Relaxed point defects in Mn5FeCo6 (Cmmm)

Each is one defect in a periodic cell, named by the atoms that it adds and removes. Nearby atoms may have rearranged, and its site needn't be the most stable one. Unless it was free, the lattice is the bulk crystal's, which may come from another functional.

One Mn vacancy (Co36Fe6Mn29, net moment 151.9 μB), relaxed in r2SCAN:
71
Lattice="-6.028 -6.025 5.68 -6.028 6.025 5.68 -6.028 6.025 -5.68" pbc="T T T"
Mn -8.035 4.014 -2.849
Mn -4.021 4.014 -2.849
Fe -6.028 6.022 -2.827
Co -8.048 1.996 -1.431
Co -4.008 1.996 -1.431
Co -6.028 4.031 -1.435
Co -10.017 4.069 -1.432
Co -8.036 6.033 -1.445
Co -10.051 8.021 -1.432
Mn -8.039 0.004 -0.002
Mn -4.018 0.004 -0.002
Mn -10.09 2.026 -0.043
Mn -6.028 2.005 -0.002
Mn -8.035 4.023 0
Mn -10.047 6.03 0.002
Mn -6.028 6.023 -0.002
Mn -8.039 8.032 0
Mn -10.033 10.027 0.001
Co -10.08 0.006 1.407
Co -6.028 -0.008 1.445
Co -1.977 0.006 1.407
Co -12.056 1.946 1.425
Co -8.043 1.997 1.419
Co -4.013 1.997 1.419
Co -10.052 4.03 1.418
Co -6.028 4.038 1.433
Co -12.056 6.023 1.434
Co -8.032 6.033 1.448
Co -10.041 8.02 1.434
Co -12.056 10.102 1.394
Fe -8.041 0.007 2.828
Fe -4.015 0.007 2.828
Mn -14.069 2.019 2.831
Mn -10.044 2.019 2.831
Mn -6.028 2.017 2.835
Mn -12.056 4.011 2.829
Mn -8.037 4.01 2.835
Mn -4.019 4.01 2.835
Fe -14.072 6.028 2.841
Fe -10.041 6.028 2.841
Mn -12.056 8.04 2.837
Mn -6.028 -2.065 2.884
Co -8.068 -1.956 4.248
Co -10.049 0.008 4.235
Co -6.028 -0.003 4.238
Co -12.056 2.001 4.246
Co -8.033 1.996 4.248
Co -14.062 4.033 4.248
Co -10.05 4.033 4.248
Co -12.056 6.024 4.239
Co -6.028 4.062 4.271
Co -16.109 6.003 4.268
Co -8.004 6.003 4.268
Co -6.028 -5.978 5.638
Mn -7.994 -3.999 5.637
Mn -6.028 -2.046 5.638
Mn -10.05 -2.002 5.68
Mn -8.038 0.005 5.682
Mn -10.046 2.007 5.68
Mn -6.028 2.01 5.681
Mn -12.056 4.024 5.682
Mn -8.052 4.002 5.681
Co -8.032 -1.995 7.098
Co -10.052 0.008 7.128
Co -12.056 1.991 7.074
Co -8.044 1.995 7.114
Co -14.059 4.03 7.114
Co -10.054 4.03 7.114
Fe -12.056 0.047 8.534
Mn -14.01 2.023 8.556
Mn -10.103 2.023 8.556

One Fe vacancy (Co36Fe5Mn30, net moment 151 μB), relaxed in r2SCAN:
71
Lattice="-6.028 -6.025 5.68 -6.028 6.025 5.68 -6.028 6.025 -5.68" pbc="T T T"
Mn -8.045 3.996 -2.846
Mn -4.011 3.996 -2.846
Co -8.029 5.995 -1.466
Co -8.034 1.994 -1.425
Co -4.022 1.994 -1.425
Co -10.05 4.027 -1.426
Co -6.028 4.045 -1.437
Co -10.037 8.019 -1.427
Mn -8.038 0.001 0.006
Mn -4.018 0.001 0.006
Mn -10.044 2.007 0.008
Mn -6.028 2.008 0.005
Mn -2.012 2.007 0.008
Mn -12.056 4.015 0.011
Mn -8.037 4.018 0.004
Mn -10.042 6.023 0
Mn -12.056 8.027 0.003
Mn -10.049 10.042 0.005
Co -6.028 -0.006 1.435
Co -12.056 1.955 1.423
Co -8.044 1.992 1.436
Co -4.012 1.992 1.436
Co -10.053 4.024 1.44
Co -6.028 4.039 1.423
Co -12.056 6.015 1.449
Co -8.03 6.032 1.43
Co -10.042 8.019 1.424
Co -12.056 10.075 1.445
Co -10.061 0.001 1.453
Co -1.995 0.001 1.453
Mn -6.028 -2.012 2.84
Fe -8.037 0 2.839
Fe -4.019 0 2.839
Mn -6.028 2.014 2.84
Mn -8.035 4.012 2.838
Mn -4.021 4.012 2.838
Fe -14.065 6.028 2.836
Fe -10.047 6.028 2.836
Fe -6.028 6.02 2.841
Mn -12.056 8.039 2.84
Co -12.056 0.039 2.871
Mn -14.017 2.02 2.884
Mn -10.095 2.02 2.884
Mn -12.056 3.964 2.887
Co -10.055 -0.03 4.214
Co -6.028 -0.003 4.242
Co -16.077 6.029 4.246
Co -12.056 6.018 4.247
Co -8.035 6.029 4.246
Co -6.028 -4.029 4.258
Co -8.034 -1.998 4.254
Co -8.047 1.994 4.253
Co -6.028 4.027 4.255
Co -14.096 4.063 4.255
Co -10.016 4.063 4.255
Mn -12.056 0.06 5.645
Mn -14.017 2.013 5.649
Mn -10.095 2.013 5.649
Mn -12.056 3.961 5.64
Mn -10.047 -2.007 5.684
Mn -8.042 -0.002 5.68
Mn -8.035 4.017 5.685
Mn -6.028 6.016 5.673
Co -8.031 -2.001 7.12
Co -10.054 0.007 7.11
Co -8.042 1.994 7.104
Co -14.06 4.027 7.103
Co -10.052 4.027 7.103
Co -12.056 1.998 7.152
Mn -14.068 2.013 8.521
Mn -10.044 2.013 8.521

One Co vacancy (Co35Fe6Mn30, net moment 150.1 μB), relaxed in r2SCAN:
71
Lattice="-6.028 -6.025 5.68 -6.028 6.025 5.68 -6.028 6.025 -5.68" pbc="T T T"
Mn -8.036 4.01 -2.836
Mn -4.02 4.01 -2.836
Fe -6.028 6.025 -2.837
Co -8.032 1.99 -1.435
Co -4.024 1.99 -1.435
Co -10.052 4.037 -1.419
Co -6.028 4.022 -1.433
Co -8.046 6.025 -1.432
Co -10.052 8.013 -1.419
Mn 0 0 0
Mn -10.048 2.008 -0.002
Mn -6.028 2.01 -0.006
Mn -2.008 2.008 -0.002
Mn -8.037 4.018 -0.004
Mn -12.056 4.069 0.036
Mn -10.112 6.025 0.049
Mn -6.028 6.025 -0.004
Mn -12.056 7.981 0.036
Mn -8.037 8.032 -0.004
Mn -10.048 10.042 -0.002
Co -10.046 0 1.437
Co -6.028 0 1.433
Co -2.01 0 1.437
Co -12.056 2.005 1.429
Co -8.034 1.992 1.426
Co -4.023 1.992 1.426
Co -10.015 4.009 1.434
Co -6.028 4.032 1.426
Co -8.045 6.025 1.435
Co -10.015 8.041 1.434
Co -12.056 10.045 1.429
Mn -6.028 -2.019 2.841
Fe -8.042 0 2.842
Fe -4.014 0 2.842
Mn -14.065 2.015 2.844
Mn -10.048 2.015 2.844
Mn -6.028 2.019 2.841
Mn -8.034 4.01 2.845
Mn -4.022 4.01 2.845
Mn -12.056 4.077 2.792
Fe -14.02 6.025 2.803
Fe -10.093 6.025 2.803
Fe -6.028 6.025 2.841
Mn -12.056 7.973 2.792
Co -10.038 0 4.248
Co -6.028 0 4.198
Co -12.056 2.003 4.247
Co -14.061 4.035 4.245
Co -10.052 4.035 4.245
Co -16.068 6.025 4.239
Co -8.044 6.025 4.239
Co -6.028 -4.025 4.257
Co -8.032 -1.988 4.261
Co -8.032 1.988 4.261
Co -6.028 4.025 4.257
Co -12.056 6.025 4.266
Mn -10.047 -2.007 5.676
Mn -7.972 0 5.729
Mn -10.047 2.007 5.676
Mn -12.056 4.015 5.674
Mn -8.037 4.017 5.678
Mn -14.069 6.025 5.675
Mn -10.043 6.025 5.675
Co -8.07 -2.016 7.114
Co -10.039 0 7.115
Co -12.056 1.993 7.106
Co -8.07 2.016 7.114
Co -14.062 4.033 7.106
Co -10.051 4.033 7.106
Mn -14.062 2.015 8.525
Mn -10.05 2.015 8.525
